Relaxed structures: amorphous Ge34Ga15As11S40

A learned potential made each cell by melting and quenching, and set its density. DFT then relaxed only the atoms.

A cell of the glass (As8Ga12Ge27S32), relaxed in r2SCAN-D3:
79
Lattice="12.3717 0 0 0 12.3717 0 0 0 12.3717" pbc="T T T"
S 4.447 2.188 0.144
Ge 4.557 4.774 0.209
Ge 7.074 4.854 0.791
As 7.806 2.483 1.032
S 11.877 11.002 1.076
S 4.319 8.08 1.326
Ga 10.169 0.185 1.405
S 10.082 2.542 1.386
Ga 8.428 6.801 1.599
S 10.682 7.037 1.721
Ge 1.408 5.969 1.868
S 3.286 4.567 2.25
Ge 2.274 8.32 2.187
Ga 1.432 10.751 2.335
S 6.15 11.497 2.43
S 2.55 0.31 2.517
Ga 5.494 9.24 2.815
S 7.524 8.302 3.135
Ge 11.673 5.65 3.205
S 9.74 11.761 3.543
Ge 10.188 3.646 3.693
S 6.535 3.889 3.727
Ga 4.278 12.097 3.746
Ge 7.565 12.058 4.144
S 11.946 2.347 4.333
Ge 4.41 4.414 4.322
S 0.811 10.363 4.543
Ge 10.582 8.83 4.58
S 4.295 9.91 4.669
Ga 7.009 1.955 4.836
Ge 2.351 8.574 4.832
S 4.486 6.563 5.038
S 11.883 6.904 5.137
Ga 10.442 0.968 5.221
Ge 8.22 8.307 5.343
S 4.886 1.132 5.481
Ge 3.226 2.803 5.791
Ge 1.336 12.351 5.791
Ge 7.83 5.894 5.959
As 7.07 10.454 5.961
S 8.756 2 6.268
Ge 10.726 9.982 6.836
S 11.546 12.161 6.848
Ge 5.571 6.203 7.071
Ge 2 8.775 7.473
S 2.139 11.039 7.65
Ge 4.527 3.973 7.685
Ge 11.612 5.929 7.824
As 5.465 8.592 7.789
As 8.616 10.884 7.795
S 9.151 5.768 7.897
S 6.475 2.934 8.14
Ge 12.008 8.46 8.267
S 0.772 2.551 8.41
S 4.862 0.409 8.932
As 7.653 8.932 8.99
Ga 8.122 4.06 9.227
Ge 2.67 3.397 9.342
As 3.672 8.61 9.417
Ge 3.577 11.084 9.532
S 10.895 0.092 10.228
Ga 11.842 2.236 10.223
S 2.238 5.414 10.297
Ge 11.176 5.825 10.404
Ge 8.872 7.095 10.449
S 10.129 3.743 10.495
S 11.992 8.899 10.501
S 7.156 5.492 10.788
Ga 5.682 0.699 11.048
As 7.817 1.784 11.056
Ga 7.467 10.22 11.076
Ge 2.623 1.84 11.244
Ga 0.079 11.039 11.153
As 2.353 11.774 11.481
Ge 9.011 12.124 11.62
S 5.44 10.898 11.735
Ge 0.699 5.104 11.937
S 0.684 2.699 12.221
S 8.375 8.419 12.264

A cell of the glass (As10Ga12Ge27S32), relaxed in r2SCAN-D3:
81
Lattice="12.4733 0 0 0 12.4733 0 0 0 12.4733" pbc="T T T"
S 0.432 11.27 0.117
S 3.558 3.369 0.303
S 5.572 6.578 0.301
Ge 12.106 3.629 0.988
Ge 11.006 5.778 1.169
S 9.921 9.788 1.548
S 6.324 9.95 1.49
Ge 4.842 4.812 1.701
Ga 10.468 1.035 1.892
S 6.654 3.538 2.006
As 8.738 5.949 1.953
Ge 11.576 11.307 1.993
S 12.142 7.163 2.462
Ga 8.068 10.806 2.555
S 8.334 0.587 2.739
Ge 2.596 1.367 2.707
S 2.508 9.798 2.941
S 4.604 0.253 2.969
As 11.925 2.478 3.188
Ge 10.058 7.896 3.156
Ga 6.241 1.704 3.294
Ge 0.685 10.663 3.864
S 5.436 7.877 3.99
S 2.362 6.298 4.202
S 2.933 3.175 4.293
Ge 4.461 5.119 4.25
Ge 10.091 3.677 4.393
Ga 3.346 8.448 4.505
Ge 1.277 0.45 4.788
S 8.325 10.104 4.767
As 11.81 9.356 5.402
S 6.361 2.036 5.547
Ga 7.019 8.28 5.533
S 8.147 6.352 5.723
Ga 4.117 1.959 5.793
S 11.603 4.828 5.929
Ge 9.786 1.51 6.143
Ge 1.255 5.659 6.104
S 2.968 0.11 6.369
Ge 5.745 11.423 6.421
Ge 8.312 11.86 6.457
As 12.147 0.894 6.632
Ge 10.19 6.831 6.638
S 2.768 9.058 6.692
Ge 0.724 7.938 6.769
Ga 11.772 11.041 7.216
S 6.258 9.188 7.549
S 9.634 10.351 7.807
S 4.061 3.151 7.878
Ga 2.478 4.804 8.162
Ga 4.267 8.357 8.281
Ge 7.943 4.148 8.405
As 9.4 2.074 8.596
S 9.769 5.731 8.651
As 5.492 12.384 8.804
S 0.481 7.704 9.015
S 4.206 6.199 9.057
S 0.687 10.921 9.119
Ge 3.488 1.369 9.231
Ge 0.825 0.807 9.33
Ge 7.656 0.808 9.748
Ga 11.786 5.821 9.73
S 0.915 4.121 9.783
Ge 9.585 9.728 10.058
Ge 7.613 8.113 10.284
S 3.63 9.248 10.326
Ge 12.125 9.458 10.736
S 7.388 4.329 10.793
Ge 5.1 10.996 10.807
Ga 3.88 7.011 11.259
As 8.742 11.69 11.292
Ge 4.679 1.919 11.358
S 10.82 6.67 11.582
As 7.153 2.236 11.719
Ge 7.074 9.99 11.868
As 0.574 0.971 11.976
As 10.823 1.988 12.099
Ge 8.019 6.406 12.101
Ga 1.573 4.49 12.158
S 3.996 12.371 12.189
S 1.967 6.687 12.325

A cell of the glass (As8Ga12Ge27S32), relaxed in r2SCAN-D3:
79
Lattice="12.3717 0 0 0 12.3717 0 0 0 12.3717" pbc="T T T"
S 0.722 3.634 0.138
S 9.662 3.118 0.153
Ge 10.282 10.865 0.156
S 2.438 12.268 0.376
Ge 6.361 3.663 0.472
S 4.187 4.795 0.499
S 7.647 8.322 0.497
S 3.949 8.772 0.601
Ga 1.888 10.122 0.568
S 5.497 1.489 1.086
S 11.605 0.007 1.265
Ga 9.918 8.664 1.306
As 10.783 6.339 1.457
Ga 7.378 0.402 1.724
Ga 3.74 6.724 1.68
Ga 5.901 9.047 1.842
Ga 10.512 1.938 2.016
Ge 8.369 5.753 2.02
Ge 1.665 3.845 2.296
S 1.64 6.239 2.47
S 0.915 9.52 2.531
S 6.55 10.953 3.03
S 8.645 1.533 3.172
S 5.401 7.271 3.203
Ga 11.837 11.067 3.211
S 12.006 3.165 3.361
S 10.013 9.591 3.544
Ge 3.995 3.292 3.777
S 2.799 1.205 4.247
S 8.853 6.226 4.18
Ge 8.281 10.583 4.714
Ge 2.128 6.693 4.764
Ge 2.997 9.12 4.765
Ga 0.63 1.718 5.016
S 11.676 12.287 5.046
Ga 6.851 6.693 5.145
Ge 6.222 2.788 5.691
As 3.118 4.707 5.726
S 0.124 6.468 5.759
S 1.037 9.682 6.018
Ge 3.671 12.252 6.009
As 9.964 2.372 6.292
As 7.464 8.835 6.302
Ge 8.555 0.283 6.358
Ge 5.429 5.085 6.366
S 4.315 8.214 6.644
S 1.069 2.543 7.06
S 4.856 1.506 7.212
Ge 8.102 3.477 7.312
Ge 9.778 8.057 7.3
Ge 1.665 11.446 7.42
Ge 0.314 7.93 7.506
Ge 5.576 9.995 7.586
Ge 6.629 0.086 8.006
Ge 11.5 2.797 8.188
Ge 9.122 5.626 8.201
S 9.122 11.335 8.171
Ge 2.746 8.169 8.316
As 11.462 11.624 8.446
Ge 5.414 5.419 8.919
S 3.039 10.396 8.919
Ge 11.471 5.2 9.158
As 7.494 2.073 9.295
S 2.331 5.191 9.489
S 9.924 8.358 9.843
S 5.915 9.322 9.796
S 7.549 5.944 9.906
As 11.685 1.122 10.014
As 3.811 6.853 10.105
Ge 5.693 3.371 10.394
Ge 11.381 10.142 10.441
S 3.749 2.096 10.471
Ga 7.703 8.222 10.464
Ga 9.386 1.471 10.798
S 0.736 8.971 11.25
Ga 2.64 3.968 11.318
Ge 4.442 0.059 11.668
Ge 11.074 4.954 11.739
S 8.375 12.033 12.063

A cell of the glass (As9Ga11Ge27S31), relaxed in r2SCAN-D3:
78
Lattice="12.3203 0 0 0 12.3203 0 0 0 12.3203" pbc="T T T"
As 1.058 8.991 0.172
Ge 11.067 9.876 0.564
Ga 1.338 1.943 0.814
S 2.783 0.226 0.944
As 0.685 6.555 0.886
Ga 5.127 10.005 1.296
Ge 9.875 7.885 1.453
S 5.975 7.931 1.603
Ge 7.861 0.003 1.756
S 11.67 1.215 1.926
Ge 2.894 6.89 1.928
Ge 2.849 9.395 2.036
S 5.509 4.563 2.095
S 1.546 3.711 2.194
Ga 11.399 11.319 2.455
Ge 9.162 3.499 2.615
As 11.32 6.374 2.619
S 5.868 11.606 2.599
Ge 7.788 7.573 2.837
Ge 7.394 5.152 3.22
S 7.703 1.759 3.321
S 9.361 11.007 3.441
Ga 12.26 2.818 3.514
Ge 2.905 6.122 4.279
Ge 0.373 10.213 4.264
S 10.471 3.738 4.491
Ge 11.889 7.739 4.546
As 2.725 10.797 4.541
S 4.162 2.25 4.658
Ga 6.4 1.684 5.179
S 4.168 7.752 5.207
Ge 7.95 8.302 5.343
Ge 9.643 -0.001 5.403
Ga 2.616 0.755 5.635
S 0.709 2.071 5.595
Ge 4.112 4.384 5.574
Ge 6.544 4.945 5.557
S 1.032 6.24 5.605
S 5.978 11.851 5.896
S 11.73 11.176 6.125
As 10.201 7.75 6.365
Ge 7.973 10.658 6.37
Ge 2.912 9.18 6.474
S 7.29 3.137 6.645
Ga 0.897 4.102 6.706
S 7.07 6.757 6.799
S 3.015 4.061 7.602
Ge 11.403 9.523 7.719
S 3.005 0.47 7.882
S 4.715 9.699 7.856
S 11.404 4.131 8.042
Ge 1.123 8.029 8.041
Ge 5.297 11.97 8.214
Ge 9.818 5.987 8.326
S 7.786 10.273 8.547
S 10.555 0.741 8.954
Ga 9.894 10.893 9.174
S 4.706 6.88 9.294
As 8.387 4.328 9.642
Ga 3.263 5.316 9.773
Ge 1.825 11.871 9.784
S 10.382 7.482 9.907
Ga 4.079 8.924 9.98
As 1.712 9.358 10.121
Ge 5.284 2.044 10.206
Ga 12.134 4.235 10.288
S 1.238 5.989 10.33
Ge 11.914 0.387 10.731
S 1.053 2.371 10.834
As 7.203 6.129 10.967
Ge 3.799 0.144 11.222
S 5.197 10.543 11.322
S 4.049 3.842 11.386
S 9.546 10.428 11.399
As 10.029 4.092 11.485
Ge 9.501 6.449 11.781
S 6.921 2.234 11.905
Ge 6.152 4.297 12.288

A cell of the glass (As9Ga13Ge28S33), relaxed in r2SCAN-D3:
83
Lattice="12.5732 0 0 0 12.5732 0 0 0 12.5732" pbc="T T T"
S 2.805 4.224 0.109
S 8.529 9.885 0.308
S 7.308 0.987 0.43
S 6.942 4.938 0.433
S 0.836 1.245 0.525
Ga 9.035 12.153 0.648
S 11.926 8.704 0.73
Ge 6.058 10.281 1.056
S 2.577 10.53 1.328
Ge 10.995 5.311 1.633
S 4.025 1.041 1.821
Ge 9.985 8.941 1.771
S 5.415 8.117 2.045
Ga 3.358 3.25 2.137
S 9.901 3.312 2.064
Ge 2.483 6.999 2.333
Ge 1.112 9.079 2.261
Ga 6.235 0.745 2.45
Ga 6.644 6.224 2.47
As 9.228 6.756 2.54
S 9.957 12.394 2.736
Ge 0.58 5.551 3.019
Ga 2.833 11.992 3.05
S 6.564 11.174 3.085
S 5.204 4.409 3.234
As 1.24 3.226 3.381
Ge 10.466 10.416 3.628
As 0.642 0.212 3.79
Ge 6.493 2.641 4.015
Ga 8.868 3.224 4.22
Ge 0.258 10.401 4.197
Ga 4.743 8.598 4.267
S 2.89 7.431 4.581
Ga 10.068 6.883 4.823
S 4.112 10.965 4.845
S 6.579 7.415 5.016
S 12.375 6.351 5.129
S 10.101 1.878 5.544
S 9.755 9.054 5.542
S 9 5.087 5.705
Ge 1.674 3.102 5.766
Ge 1.329 0.6 6.095
Ge 5.468 2.784 6.301
S 3.588 4.254 6.274
As 0.926 9.4 6.332
Ge 2.645 11.099 6.622
Ge 12.569 4.618 6.675
Ga 10.405 3.618 6.902
Ga 6.324 6.429 7.039
S 6.543 10.441 7.008
S 4.76 1.026 7.398
Ga 8.376 9.286 7.429
As 6.81 4.143 7.756
As 11.834 10.365 7.846
S 4.308 7.267 7.856
As 12.205 0.197 7.996
S 8.322 7.107 8.143
S 8.056 0.874 8.44
Ge 3.54 5.199 8.52
S 12.069 7.311 8.594
As 0.799 5.533 8.823
Ge 3.22 11.26 9.047
Ge 6.954 11.517 8.957
S 10.293 3.292 9.248
Ga 10.084 0.897 9.313
S 8.763 10.177 9.54
Ga 4.72 1.587 9.689
S 2.261 2.141 9.733
Ge 5.432 3.973 9.732
Ge 1.269 0.034 9.767
Ge 4.704 8.536 9.968
Ge 12.561 9.174 10.011
S 2.474 9.308 9.974
Ge 8.414 7.664 10.426
Ge 12.051 4.181 10.6
Ge 5.086 11.872 10.64
Ge 6.346 5.949 11.019
S 10.524 0.38 11.509
S 4.357 6.885 11.494
Ge 1.366 2.844 11.724
As 10.539 5.612 11.814
Ge 0.126 11.931 11.971
Ge 8.833 3.522 12.393

A cell of the glass (As8Ga12Ge27S32), relaxed in r2SCAN-D3:
79
Lattice="12.3717 0 0 0 12.3717 0 0 0 12.3717" pbc="T T T"
As 6.559 4.659 0.401
Ge 11.657 9.158 0.447
Ge 2.546 4.126 0.489
Ge 9.678 7.582 0.519
Ga 3.526 0.478 0.894
S 0.82 6.859 1.018
Ge 0.11 12.341 1.127
Ga 5.382 9.999 1.257
Ge 7.997 2.905 1.462
Ga 2.344 8.404 1.631
Ge 8.772 11.797 1.702
S 0.629 10.062 2.002
S 2.696 2.284 2.053
S 11.711 4.061 2.235
As 5.047 4.946 2.306
S 4.003 11.355 2.446
Ge 6.619 0.965 2.544
Ge 9.529 4.326 2.834
Ge 9.042 6.698 2.8
S 8.764 9.869 2.926
Ge 4.782 2.611 3.263
Ge 5.348 8.434 3.267
As 6.611 6.285 3.623
S 3.221 7.824 3.58
S 11.083 0.665 4.143
Ga 11.868 2.761 4.332
As 10.576 7.519 4.389
Ge 10.59 10.015 4.406
S 9.843 3.876 5.051
As 7.349 0.858 5.208
S 6.107 9.241 5.373
Ge 3.878 2.384 5.619
Ge 1.466 3.541 5.669
S 3.735 11.977 5.797
Ge 6.824 5.119 5.856
S 0.524 5.628 5.922
Ga 9.775 0.603 6.021
Ge 10.419 5.977 6.284
Ge 5.873 11.444 6.298
Ge 6.252 2.733 6.433
S 9.43 10.671 6.582
S 4.779 5.783 6.813
S 2.655 8.588 6.915
Ga 4.912 8.073 6.999
S 0.334 11.288 6.955
As 8.178 6.478 7.335
Ga 2.477 10.855 7.381
As 1.21 2.067 7.631
Ga 1.065 7.067 7.612
Ge 11.122 1.832 7.8
S 11.339 7.834 7.997
Ge 11.124 10.134 8.068
S 10.721 3.953 8.627
Ge 7.078 2.734 8.804
Ge 5.917 10.847 8.822
S 5.954 8.64 8.91
Ga 0.562 3.809 9.181
As 7.743 5.149 9.291
Ge 5.254 5.666 9.329
S 3.607 11.334 9.328
S 4.781 3.247 9.457
S 1.703 5.853 9.503
S 11.263 0.772 9.788
Ge 9.885 11.411 9.929
Ge 7.385 12.224 10.417
S 0.461 9.115 10.727
Ga 2.528 10.225 11.105
Ga 0.46 6.809 11.173
S 0.757 3.119 11.441
S 10.629 5.981 11.399
S 8.223 8.526 11.513
Ge 4.762 3.257 11.735
S 1.824 12.276 11.81
S 5.407 1.107 12.17
S 9.427 2.38 12.158
S 3.808 8.76 12.262
S 10.683 11.217 12.286
Ga 11.153 3.79 12.366
Ge 7.372 10.554 12.358
